Relaxed structures from a DFT study of C on Si's site at the triple Shockley stacking fault (5,3) on (0001) in SiC (P63mc); 4H polytype

They can include metastable forms, forms that only their symmetry keeps from distorting, and reference structures, such as a clean host or a free molecule. Many lattices were held, and may come from another functional. Learned potentials proposed many of the starting structures, and made any amorphous part.

A periodic cell with the fault and a point defect at one site (145 C and 143 Si atoms), relaxed in r2SCAN:
288
Lattice="9.2277 -5.3276 0 0 10.6552 0 -1.538 -0.8879 30.1988" pbc="T T T"
Si 4.615 -2.663 0.008
Si 7.691 -2.664 0.008
Si 0.001 0 0.008
Si 3.077 0 0.008
Si 6.153 0.001 0.008
Si 1.539 2.664 0.008
Si 4.615 2.664 0.009
Si 7.691 2.664 0.008
Si 0.001 5.328 0.008
Si 3.077 5.328 0.008
Si 6.153 5.328 0.008
Si 1.539 7.992 0.008
C 4.616 -2.663 1.903
C 7.692 -2.663 1.903
C 0.002 0.001 1.903
C 3.078 0.001 1.903
C 6.154 0.001 1.903
C 1.54 2.664 1.903
C 4.616 2.664 1.903
C 7.692 2.664 1.903
C 0.002 5.328 1.902
C 3.078 5.328 1.903
C 6.154 5.328 1.903
C 1.54 7.992 1.903
Si 6.154 -3.551 2.529
Si 1.54 -0.887 2.529
Si 4.616 -0.887 2.529
Si 7.692 -0.887 2.529
Si 0.002 1.777 2.529
Si 3.078 1.777 2.529
Si 6.154 1.777 2.529
Si 1.54 4.44 2.529
Si 4.616 4.44 2.529
Si 7.692 4.44 2.529
Si 0.002 7.104 2.529
Si 3.078 7.104 2.529
C 6.154 -3.551 4.417
C 1.541 -0.888 4.417
C 4.616 -0.888 4.417
C 7.692 -0.887 4.416
C 0.002 1.777 4.417
C 3.078 1.776 4.417
C 6.154 1.777 4.417
C 1.54 4.44 4.417
C 4.617 4.44 4.417
C 7.692 4.441 4.417
C 0.002 7.104 4.417
C 3.078 7.104 4.417
Si 7.692 -4.439 5.05
Si 6.154 -1.775 5.05
Si 1.54 0.888 5.05
Si 7.692 0.888 5.05
Si 3.078 3.552 5.05
Si 1.54 6.216 5.05
Si 4.616 6.216 5.05
Si 0.002 8.88 5.05
Si 3.078 -1.776 5.051
Si 4.616 0.888 5.05
Si 0.002 3.553 5.051
Si 6.155 3.553 5.051
C 7.691 -4.44 6.944
C 3.077 -1.778 6.946
C 6.152 -1.776 6.943
C 1.539 0.887 6.944
C 4.615 0.887 6.944
C 7.69 0.888 6.944
C -0.001 3.552 6.946
C 3.077 3.552 6.944
C 6.155 3.552 6.947
C 1.539 6.215 6.944
C 4.615 6.215 6.944
C 0.001 8.879 6.943
Si 6.153 -3.552 7.569
Si 1.539 -0.889 7.571
Si 4.615 -0.889 7.571
Si 7.688 -0.887 7.573
Si 0.001 1.776 7.571
Si 3.077 1.775 7.569
Si 6.153 1.776 7.571
Si 1.539 4.44 7.571
Si 4.615 4.44 7.571
Si 7.694 4.441 7.573
Si 0.001 7.103 7.569
Si 3.077 7.1 7.573
C 6.152 -3.553 9.456
C 1.539 -0.89 9.459
C 4.613 -0.89 9.459
C 7.683 -0.885 9.464
C 0 1.776 9.459
C 3.076 1.775 9.456
C 6.152 1.777 9.459
C 1.536 4.438 9.459
C 4.616 4.438 9.459
C 7.697 4.442 9.465
C 0 7.102 9.456
C 3.076 7.094 9.464
Si 4.613 -2.668 10.086
Si 7.687 -2.663 10.086
Si 0.01 0.005 10.097
Si 3.076 -0.001 10.084
Si 6.142 0.005 10.097
Si 1.538 2.663 10.085
Si 4.614 2.663 10.085
Si 7.693 2.665 10.086
Si -0.003 5.328 10.086
Si 3.076 5.315 10.097
Si 6.155 5.328 10.086
Si 1.539 7.988 10.086
C 4.612 -2.671 11.972
C 7.685 -2.66 11.972
C 0.021 0.011 11.997
C 3.076 -0.003 11.968
C 6.131 0.011 11.997
C 1.536 2.664 11.969
C 4.615 2.664 11.969
C 7.694 2.667 11.972
C -0.006 5.329 11.972
C 3.076 5.302 11.998
C 6.158 5.328 11.972
C 1.54 7.984 11.972
Si 7.698 -4.436 12.6
Si 3.076 -1.779 12.596
Si 6.143 -1.772 12.6
Si 1.574 0.908 12.628
Si 4.578 0.907 12.628
Si 7.681 0.892 12.6
Si 3.076 3.51 12.629
Si -0.003 3.553 12.596
Si 6.154 3.552 12.596
Si 1.538 6.205 12.6
Si 4.614 6.205 12.6
Si 0.009 8.883 12.6
C 7.719 -4.432 14.483
C 3.076 -1.785 14.48
C 6.13 -1.755 14.483
C 7.661 0.896 14.483
C 1.703 0.983 14.547
C 4.449 0.983 14.547
C 3.076 3.361 14.548
C -0.007 3.556 14.481
C 6.159 3.556 14.481
C 1.545 6.185 14.483
C 4.607 6.185 14.483
C 0.023 8.9 14.483
Si 6.152 -3.552 15.108
Si 1.574 -0.854 15.112
Si 4.578 -0.854 15.113
Si 7.681 -0.883 15.105
Si 0.048 1.789 15.112
C 3.076 1.775 15.106
Si 6.104 1.79 15.113
Si 1.55 4.391 15.113
Si 4.602 4.391 15.113
Si 7.699 4.444 15.105
Si 0 7.103 15.108
Si 3.076 7.093 15.105
C 3.075 1.776 16.787
C 6.152 -3.552 16.99
C 1.538 -0.89 16.989
C 4.613 -0.89 16.989
C 7.688 -0.887 16.988
C -0.002 1.777 16.989
C 6.153 1.777 16.989
C 1.536 4.44 16.989
C 4.615 4.44 16.99
C 7.691 4.44 16.988
C 0 7.103 16.99
C 3.076 7.102 16.988
Si 4.612 -2.664 17.617
Si 7.69 -2.663 17.617
Si 0.001 0 17.616
Si 3.075 0.018 17.569
Si 6.15 0 17.616
Si 1.553 2.654 17.569
Si 4.598 2.654 17.569
Si 7.689 2.665 17.617
Si -0.001 5.326 17.617
Si 3.075 5.326 17.615
Si 6.153 5.326 17.617
Si 1.539 7.991 17.617
C 4.613 -2.663 19.508
C 7.69 -2.665 19.508
C -0.003 -0.002 19.505
C 3.075 0.015 19.477
C 6.152 -0.001 19.505
C 1.55 2.655 19.478
C 4.599 2.655 19.477
C 7.687 2.663 19.508
C 0 5.326 19.508
C 3.075 5.329 19.505
C 6.15 5.326 19.508
C 1.538 7.992 19.508
Si 6.151 -3.552 20.132
Si 1.54 -0.883 20.121
Si 4.61 -0.883 20.12
Si 7.689 -0.889 20.132
Si 0.005 1.775 20.121
Si 3.075 1.775 20.125
Si 6.144 1.775 20.12
Si 1.54 4.434 20.121
Si 4.609 4.434 20.121
Si 7.688 4.439 20.132
Si -0.001 7.103 20.132
Si 3.075 7.104 20.132
C 6.15 -3.552 22.018
C 1.54 -0.886 22.011
C 4.609 -0.887 22.011
C 7.687 -0.888 22.018
C 0.002 1.777 22.011
C 3.074 1.775 22.013
C 6.147 1.777 22.011
C 1.536 4.435 22.011
C 4.612 4.435 22.011
C 7.689 4.44 22.018
C -0.002 7.103 22.018
C 3.074 7.102 22.018
Si 7.69 -4.439 22.643
Si 3.074 -1.776 22.643
Si 6.148 -1.775 22.643
Si 1.538 0.888 22.642
Si 4.611 0.888 22.642
Si 7.686 0.889 22.643
Si 3.074 3.55 22.642
Si -0.001 3.551 22.643
Si 6.15 3.551 22.643
Si 1.536 6.213 22.643
Si 4.613 6.213 22.643
Si 0.001 8.88 22.643
C 7.69 -4.439 24.531
C 3.075 -1.776 24.532
C 6.15 -1.775 24.531
C 1.537 0.888 24.531
C 4.612 0.888 24.531
C 7.688 0.889 24.531
C -0.001 3.552 24.532
C 3.075 3.551 24.531
C 6.151 3.552 24.532
C 1.537 6.214 24.531
C 4.613 6.214 24.531
C 0 8.88 24.531
Si 4.613 -2.664 25.164
Si 7.689 -2.663 25.164
Si 0 0 25.165
Si 3.075 0 25.165
Si 6.15 0 25.165
Si 1.537 2.664 25.164
Si 4.613 2.664 25.164
Si 7.689 2.664 25.164
Si -0.002 5.328 25.164
Si 3.075 5.327 25.165
Si 6.152 5.328 25.164
Si 1.537 7.991 25.164
C 4.614 -2.664 27.059
C 7.689 -2.663 27.059
C 0 0 27.059
C 3.076 0 27.059
C 6.151 0 27.059
C 1.538 2.664 27.059
C 4.614 2.664 27.059
C 7.69 2.664 27.059
C 0 5.328 27.059
C 3.076 5.328 27.059
C 6.152 5.328 27.059
C 1.538 7.991 27.059
Si 7.69 -4.439 27.685
Si 3.076 -1.776 27.685
Si 6.152 -1.776 27.685
Si 1.538 0.888 27.686
Si 4.614 0.888 27.686
Si 7.69 0.888 27.685
Si 0 3.552 27.685
Si 3.076 3.552 27.686
Si 6.152 3.552 27.685
Si 1.538 6.216 27.685
Si 4.614 6.216 27.685
Si 0 8.88 27.685
C 7.691 -4.439 29.574
C 3.077 -1.776 29.574
C 6.153 -1.776 29.574
C 1.539 0.888 29.574
C 4.615 0.888 29.574
C 7.691 0.888 29.574
C 0.001 3.552 29.574
C 3.077 3.552 29.574
C 6.153 3.552 29.574
C 1.539 6.216 29.574
C 4.615 6.216 29.574
C 0.001 8.88 29.574

A periodic cell with the fault and a point defect at one site (145 C and 143 Si atoms), relaxed in r2SCAN:
288
Lattice="9.2277 -5.3276 0 0 10.6552 0 -1.538 -0.8879 30.1988" pbc="T T T"
Si 4.615 -2.664 0.005
Si 7.691 -2.664 0.005
Si 0.002 0 0.005
Si 3.077 0 0.005
Si 6.153 0 0.005
Si 1.539 2.664 0.005
Si 4.615 2.664 0.005
Si 7.691 2.664 0.005
Si 0.002 5.327 0.005
Si 3.077 5.327 0.005
Si 6.153 5.328 0.005
Si 1.539 7.991 0.005
C 4.615 -2.664 1.9
C 7.692 -2.664 1.9
C 0.002 0 1.899
C 3.077 0 1.9
C 6.153 0 1.899
C 1.539 2.664 1.9
C 4.615 2.664 1.899
C 7.691 2.664 1.9
C 0.002 5.328 1.9
C 3.078 5.328 1.899
C 6.153 5.327 1.9
C 1.54 7.991 1.899
Si 6.154 -3.552 2.526
Si 1.54 -0.888 2.526
Si 4.615 -0.888 2.525
Si 7.691 -0.888 2.525
Si 0.002 1.776 2.526
Si 3.077 1.776 2.526
Si 6.153 1.776 2.526
Si 1.54 4.44 2.525
Si 4.615 4.439 2.525
Si 7.692 4.44 2.526
Si 0.002 7.104 2.525
Si 3.077 7.103 2.526
C 6.153 -3.552 4.414
C 1.539 -0.888 4.414
C 4.615 -0.889 4.413
C 7.691 -0.888 4.413
C 0.001 1.775 4.414
C 3.077 1.775 4.414
C 6.153 1.775 4.413
C 1.539 4.439 4.413
C 4.615 4.439 4.413
C 7.691 4.439 4.414
C 0.002 7.103 4.413
C 3.077 7.103 4.414
Si 7.691 -4.44 5.047
Si 3.077 -1.777 5.046
Si 6.153 -1.777 5.046
Si 1.539 0.887 5.047
Si 4.615 0.887 5.047
Si 7.691 0.887 5.046
Si 0.001 3.551 5.046
Si 3.077 3.551 5.047
Si 6.153 3.551 5.046
Si 1.539 6.215 5.047
Si 4.615 6.215 5.046
Si 0.001 8.879 5.047
C 7.69 -4.441 6.942
C 3.076 -1.777 6.94
C 6.152 -1.777 6.941
C 1.539 0.887 6.941
C 4.614 0.887 6.941
C 7.69 0.887 6.94
C 0 3.55 6.94
C 3.076 3.55 6.941
C 6.152 3.551 6.94
C 1.538 6.214 6.941
C 4.614 6.214 6.94
C 0 8.878 6.942
Si 6.151 -3.553 7.568
Si 1.538 -0.889 7.567
Si 4.614 -0.889 7.567
Si 7.69 -0.889 7.566
Si 0 1.775 7.567
Si 3.077 1.775 7.568
Si 6.152 1.775 7.566
Si 1.538 4.438 7.567
Si 4.614 4.438 7.566
Si 7.69 4.438 7.567
Si 0 7.101 7.568
Si 3.076 7.103 7.566
C 6.15 -3.552 9.458
C 1.538 -0.889 9.455
C 4.613 -0.889 9.455
C 7.689 -0.89 9.455
C 0 1.775 9.455
C 3.077 1.776 9.458
C 6.152 1.775 9.455
C 1.538 4.438 9.455
C 4.614 4.439 9.455
C 7.689 4.438 9.456
C -0.001 7.1 9.458
C 3.075 7.102 9.455
Si 4.61 -2.663 10.086
Si 7.689 -2.664 10.084
Si 0 -0.001 10.083
Si 3.076 -0.001 10.084
Si 6.152 -0.001 10.082
Si 1.538 2.663 10.084
Si 4.617 2.664 10.086
Si 7.689 2.662 10.084
Si 0 5.323 10.086
Si 3.076 5.326 10.082
Si 6.151 5.327 10.084
Si 1.538 7.99 10.084
C 4.606 -2.661 11.978
C 7.688 -2.665 11.973
C 0 -0.001 11.97
C 3.076 0.001 11.973
C 6.152 -0.001 11.969
C 1.54 2.662 11.973
C 4.621 2.667 11.978
C 7.691 2.661 11.973
C 0 5.318 11.978
C 3.076 5.326 11.969
C 6.151 5.329 11.973
C 1.536 7.989 11.973
Si 7.69 -4.441 12.598
Si 3.065 -1.771 12.61
Si 6.148 -1.776 12.598
Si 1.538 0.887 12.598
Si 4.616 0.889 12.598
Si 7.69 0.884 12.599
Si 0 3.539 12.61
Si 3.079 3.552 12.599
Si 6.162 3.557 12.61
Si 1.537 6.211 12.598
Si 4.611 6.217 12.599
Si 0 8.878 12.598
C 7.688 -4.439 14.482
C 3.055 -1.765 14.51
C 6.145 -1.775 14.485
C 1.54 0.888 14.482
C 4.619 0.892 14.485
C 7.691 0.88 14.485
C 0 3.527 14.51
C 3.083 3.553 14.485
C 6.173 3.563 14.51
C 1.536 6.208 14.485
C 4.609 6.219 14.486
C 0 8.877 14.482
Si 6.149 -3.551 15.108
Si 1.504 -0.869 15.14
Si 4.605 -0.884 15.113
Si 7.689 -0.899 15.114
Si 0 1.735 15.14
Si 3.079 1.777 15.108
Si 6.16 1.78 15.113
Si 1.538 4.429 15.113
Si 4.623 4.444 15.113
Si 7.724 4.459 15.14
Si 0 7.099 15.107
Si 3.067 7.107 15.114
C 6.143 -3.547 16.991
C 4.583 -0.879 16.996
C 7.697 -0.92 16.996
C 3.086 1.781 16.991
C 6.176 1.797 16.996
C 1.531 4.407 16.996
C 4.646 4.449 16.996
C 0.001 7.091 16.991
C 3.052 7.124 16.997
C 1.372 -0.793 17.057
C 0 1.584 17.057
C 7.857 4.535 17.057
Si 4.603 -2.659 17.624
Si 7.698 -2.715 17.63
C 0 0 17.613
Si 3.028 0.018 17.63
Si 6.152 -0.001 17.626
Si 1.53 2.612 17.63
Si 4.625 2.669 17.624
Si 7.73 2.695 17.63
Si 0 5.315 17.624
Si 3.076 5.327 17.626
Si 6.201 5.346 17.63
Si 1.498 8.023 17.63
C 0 -0.001 19.311
C 4.611 -2.663 19.513
C 7.684 -2.667 19.513
C 3.077 0.005 19.513
C 6.152 -0.001 19.513
C 1.544 2.662 19.513
C 4.617 2.665 19.514
C 7.694 2.659 19.512
C 0 5.324 19.514
C 3.076 5.327 19.513
C 6.151 5.333 19.513
C 1.534 7.987 19.513
Si 6.149 -3.551 20.139
Si 1.522 -0.88 20.082
Si 4.612 -0.886 20.134
Si 7.689 -0.892 20.133
Si 0 1.757 20.082
Si 3.079 1.777 20.139
Si 6.155 1.776 20.134
Si 1.539 4.436 20.134
Si 4.616 4.441 20.134
Si 7.706 4.448 20.082
Si 0 7.1 20.139
Si 3.073 7.103 20.134
C 6.149 -3.551 22.022
C 1.523 -0.881 21.986
C 4.612 -0.886 22.019
C 7.688 -0.892 22.018
C 0 1.758 21.986
C 3.078 1.776 22.022
C 6.155 1.775 22.019
C 1.539 4.436 22.019
C 4.615 4.441 22.019
C 7.704 4.447 21.986
C 0 7.1 22.022
C 3.072 7.103 22.019
Si 7.691 -4.442 22.634
Si 3.067 -1.772 22.631
Si 6.149 -1.776 22.647
Si 1.536 0.886 22.634
Si 4.615 0.889 22.647
Si 7.69 0.884 22.647
Si 0 3.541 22.631
Si 3.078 3.551 22.647
Si 6.16 3.556 22.631
Si 1.537 6.212 22.647
Si 4.612 6.217 22.647
Si 0 8.881 22.634
C 7.691 -4.441 24.525
C 3.071 -1.773 24.523
C 6.151 -1.776 24.533
C 1.537 0.887 24.525
C 4.615 0.888 24.533
C 7.69 0.886 24.533
C 0 3.545 24.523
C 3.078 3.552 24.533
C 6.158 3.554 24.523
C 1.538 6.214 24.533
C 4.613 6.216 24.533
C 0 8.88 24.525
Si 4.611 -2.662 25.161
Si 7.69 -2.666 25.16
Si 0 -0.001 25.16
Si 3.075 0.001 25.161
Si 6.152 0 25.165
Si 1.539 2.661 25.161
Si 4.618 2.665 25.161
Si 7.692 2.664 25.161
Si 0.001 5.323 25.161
Si 3.076 5.327 25.165
Si 6.153 5.328 25.161
Si 1.537 7.991 25.161
C 4.613 -2.663 27.056
C 7.69 -2.665 27.055
C 0.001 -0.001 27.056
C 3.076 0 27.056
C 6.153 0 27.058
C 1.539 2.663 27.056
C 4.617 2.664 27.056
C 7.691 2.663 27.056
C 0.001 5.325 27.056
C 3.077 5.327 27.058
C 6.153 5.328 27.056
C 1.538 7.991 27.056
Si 7.691 -4.44 27.682
Si 3.076 -1.776 27.683
Si 6.152 -1.776 27.682
Si 1.539 0.887 27.682
Si 4.615 0.888 27.682
Si 7.691 0.887 27.682
Si 0.001 3.55 27.682
Si 3.077 3.551 27.682
Si 6.154 3.552 27.683
Si 1.539 6.215 27.682
Si 4.614 6.216 27.683
Si 0.001 8.879 27.682
C 7.691 -4.44 29.571
C 3.077 -1.776 29.571
C 6.153 -1.776 29.571
C 1.539 0.888 29.571
C 4.615 0.888 29.571
C 7.691 0.888 29.571
C 0.001 3.551 29.571
C 3.078 3.551 29.571
C 6.154 3.552 29.571
C 1.539 6.216 29.571
C 4.615 6.216 29.571
C 0.001 8.879 29.571

A periodic cell with the fault and a point defect at one site (145 C and 143 Si atoms), relaxed in r2SCAN:
288
Lattice="9.2277 -5.3276 0 0 10.6552 0 -1.538 -0.8879 30.1988" pbc="T T T"
Si 4.615 -2.663 0.011
Si 7.691 -2.663 0.011
Si 0.001 0.001 0.011
Si 3.077 0 0.011
Si 6.153 0.001 0.011
Si 1.539 2.664 0.011
Si 4.615 2.664 0.011
Si 7.691 2.664 0.011
Si 0.001 5.328 0.011
Si 3.077 5.328 0.011
Si 6.153 5.328 0.011
Si 1.539 7.992 0.011
C 4.616 -2.662 1.906
C 7.692 -2.662 1.905
C 0.002 0.002 1.905
C 3.078 0.002 1.905
C 6.154 0.002 1.906
C 1.54 2.665 1.905
C 4.616 2.665 1.905
C 7.692 2.665 1.906
C 0.002 5.329 1.906
C 3.078 5.329 1.906
C 6.154 5.33 1.906
C 1.54 7.993 1.905
Si 6.154 -3.55 2.532
Si 1.54 -0.887 2.531
Si 4.616 -0.886 2.532
Si 7.691 -0.887 2.532
Si 0.002 1.778 2.531
Si 3.078 1.778 2.531
Si 6.154 1.778 2.532
Si 1.54 4.441 2.532
Si 4.617 4.441 2.532
Si 7.692 4.441 2.531
Si 0.003 7.105 2.532
Si 3.078 7.105 2.532
C 6.154 -3.549 4.421
C 1.541 -0.886 4.419
C 4.615 -0.885 4.419
C 7.691 -0.886 4.421
C 0.002 1.778 4.419
C 3.079 1.778 4.419
C 6.155 1.779 4.421
C 1.541 4.441 4.419
C 4.618 4.441 4.421
C 7.693 4.442 4.419
C 0.003 7.105 4.421
C 3.078 7.105 4.421
Si 7.692 -4.438 5.053
Si 3.078 -1.774 5.053
Si 6.151 -1.772 5.055
Si 1.54 0.89 5.051
Si 4.616 0.89 5.053
Si 7.692 0.89 5.052
Si 0.002 3.554 5.053
Si 3.079 3.554 5.053
Si 6.157 3.555 5.055
Si 1.54 6.214 5.055
Si 4.616 6.217 5.052
Si 0.003 8.881 5.053
C 7.691 -4.437 6.947
C 3.076 -1.776 6.947
C 1.539 0.889 6.944
C 4.616 0.891 6.947
C 7.691 0.889 6.944
C 0 3.552 6.947
C 3.079 3.552 6.947
C 4.615 6.217 6.944
C 0.003 8.879 6.947
C 6.146 -1.771 6.952
C 6.16 3.557 6.952
C 1.539 6.209 6.952
Si 6.15 -3.549 7.572
Si 1.539 -0.887 7.57
Si 4.605 -0.881 7.583
Si 7.688 -0.886 7.572
Si 0.001 1.777 7.57
Si 3.077 1.777 7.57
Si 6.156 1.779 7.572
Si 1.539 4.429 7.583
Si 4.618 4.442 7.571
Si 7.701 4.447 7.583
Si 0.002 7.101 7.572
Si 3.077 7.101 7.572
C 6.148 -3.547 9.458
C 1.538 -0.889 9.454
C 4.593 -0.875 9.483
C 7.684 -0.886 9.458
C -0.001 1.777 9.454
C 3.078 1.777 9.454
C 6.156 1.781 9.458
C 1.538 4.416 9.483
C 4.62 4.442 9.457
C 7.711 4.452 9.482
C 0.002 7.098 9.458
C 3.074 7.098 9.458
Si 4.606 -2.659 10.086
Si 7.688 -2.662 10.082
Si 0.036 0.021 10.114
Si 3.041 0.021 10.114
Si 6.144 0.005 10.086
Si 1.538 2.623 10.114
Si 4.617 2.666 10.082
Si 7.699 2.669 10.085
Si 0 5.318 10.086
Si 3.076 5.319 10.086
Si 6.16 5.333 10.086
Si 1.538 7.989 10.082
C 7.682 -2.66 11.967
C 4.591 -2.643 11.969
C 6.122 0.008 11.969
C 0.165 0.095 12.033
C 2.911 0.095 12.033
C 1.538 2.473 12.033
C 4.621 2.668 11.967
C 7.712 2.685 11.968
C 0.007 5.298 11.969
C 3.068 5.298 11.969
C 6.181 5.336 11.968
C 1.538 7.983 11.967
Si 7.737 -4.426 12.598
Si 6.143 -1.771 12.592
Si 3.04 -1.742 12.599
C 1.538 0.888 12.592
Si 4.566 0.902 12.599
Si 7.69 0.888 12.593
Si 0.012 3.503 12.599
Si 3.064 3.503 12.599
Si 6.161 3.557 12.592
Si 1.538 6.205 12.592
Si 4.614 6.215 12.593
Si 0.036 8.914 12.598
C 1.537 0.887 14.271
C 7.688 -4.44 14.476
C 3.076 -1.778 14.476
C 6.15 -1.776 14.476
C 4.615 0.888 14.476
C 7.689 0.887 14.476
C -0.002 3.552 14.476
C 3.076 3.552 14.476
C 6.152 3.552 14.476
C 1.537 6.213 14.476
C 4.613 6.215 14.475
C 0 8.877 14.476
Si 1.537 -0.871 15.05
Si 0.015 1.766 15.05
Si 3.06 1.766 15.05
Si 6.152 -3.553 15.099
Si 4.612 -0.888 15.099
Si 7.689 -0.89 15.099
Si 6.151 1.775 15.099
Si 1.537 4.437 15.099
Si 4.613 4.438 15.099
Si 7.69 4.439 15.099
Si 0 7.103 15.099
Si 3.075 7.103 15.099
C 6.152 -3.555 16.983
C 1.537 -0.872 16.952
C 4.613 -0.89 16.984
C 7.69 -0.889 16.983
C 0.014 1.766 16.952
C 3.06 1.766 16.952
C 6.15 1.773 16.983
C 1.537 4.439 16.984
C 4.611 4.438 16.983
C 7.688 4.438 16.984
C -0.002 7.104 16.983
C 3.076 7.104 16.983
Si 4.614 -2.665 17.615
Si 7.697 -2.67 17.6
Si 0.001 0 17.604
Si 3.072 0 17.604
Si 6.151 -0.003 17.615
Si 1.537 2.659 17.604
Si 4.605 2.658 17.6
Si 7.687 2.663 17.615
Si 0 5.327 17.615
Si 3.073 5.327 17.615
Si 6.15 5.324 17.615
Si 1.537 7.999 17.6
C 4.613 -2.666 19.506
C 7.693 -2.669 19.497
C -0.001 -0.002 19.5
C 3.073 -0.002 19.5
C 6.151 -0.003 19.506
C 1.536 2.661 19.5
C 4.607 2.659 19.497
C 7.686 2.662 19.506
C -0.001 5.327 19.506
C 3.073 5.327 19.506
C 6.149 5.324 19.506
C 1.536 7.995 19.497
Si 6.152 -3.554 20.129
Si 1.536 -0.888 20.128
Si 4.611 -0.89 20.13
Si 7.689 -0.892 20.129
Si 0 1.773 20.128
Si 3.072 1.773 20.128
Si 6.147 1.773 20.128
Si 1.536 4.437 20.13
Si 4.61 4.436 20.128
Si 7.689 4.438 20.13
Si -0.001 7.104 20.129
Si 3.073 7.104 20.129
C 6.151 -3.554 22.017
C 1.536 -0.89 22.017
C 4.611 -0.89 22.018
C 7.688 -0.891 22.017
C -0.002 1.773 22.017
C 3.073 1.773 22.017
C 6.148 1.774 22.017
C 1.536 4.437 22.018
C 4.611 4.436 22.017
C 7.688 4.438 22.018
C -0.001 7.102 22.017
C 3.073 7.102 22.017
Si 7.688 -4.442 22.646
Si 3.073 -1.778 22.646
Si 6.149 -1.778 22.646
Si 1.536 0.886 22.646
Si 4.611 0.886 22.646
Si 7.688 0.886 22.644
Si -0.002 3.549 22.646
Si 3.074 3.549 22.646
Si 6.15 3.55 22.646
Si 1.536 6.213 22.646
Si 4.612 6.213 22.644
Si -0.002 8.877 22.646
C 7.688 -4.441 24.535
C 3.074 -1.777 24.535
C 6.15 -1.777 24.534
C 1.536 0.886 24.535
C 4.612 0.886 24.535
C 7.688 0.886 24.533
C -0.002 3.55 24.535
C 3.074 3.55 24.535
C 6.15 3.55 24.534
C 1.536 6.214 24.534
C 4.612 6.214 24.533
C -0.001 8.878 24.535
Si 4.612 -2.665 25.167
Si 7.688 -2.665 25.168
Si -0.001 -0.001 25.168
Si 3.075 -0.001 25.168
Si 6.15 -0.001 25.167
Si 1.537 2.662 25.168
Si 4.613 2.662 25.167
Si 7.688 2.662 25.167
Si -0.001 5.326 25.167
Si 3.075 5.326 25.167
Si 6.15 5.326 25.167
Si 1.537 7.99 25.168
C 4.613 -2.664 27.062
C 7.689 -2.664 27.062
C 0 -0.001 27.062
C 3.076 -0.001 27.062
C 6.151 -0.001 27.062
C 1.538 2.663 27.062
C 4.614 2.663 27.062
C 7.689 2.663 27.062
C 0 5.327 27.062
C 3.076 5.327 27.062
C 6.151 5.327 27.062
C 1.538 7.991 27.062
Si 7.689 -4.44 27.688
Si 3.076 -1.777 27.688
Si 6.151 -1.776 27.688
Si 1.538 0.887 27.688
Si 4.614 0.887 27.688
Si 7.689 0.887 27.688
Si 0 3.551 27.688
Si 3.076 3.551 27.688
Si 6.152 3.551 27.688
Si 1.538 6.215 27.688
Si 4.614 6.215 27.688
Si 0 8.879 27.688
C 7.691 -4.439 29.576
C 3.077 -1.776 29.577
C 6.153 -1.775 29.577
C 1.539 0.888 29.577
C 4.615 0.888 29.577
C 7.691 0.888 29.577
C 0.001 3.552 29.577
C 3.077 3.552 29.577
C 6.153 3.552 29.577
C 1.539 6.216 29.577
C 4.615 6.216 29.577
C 0.001 8.88 29.576
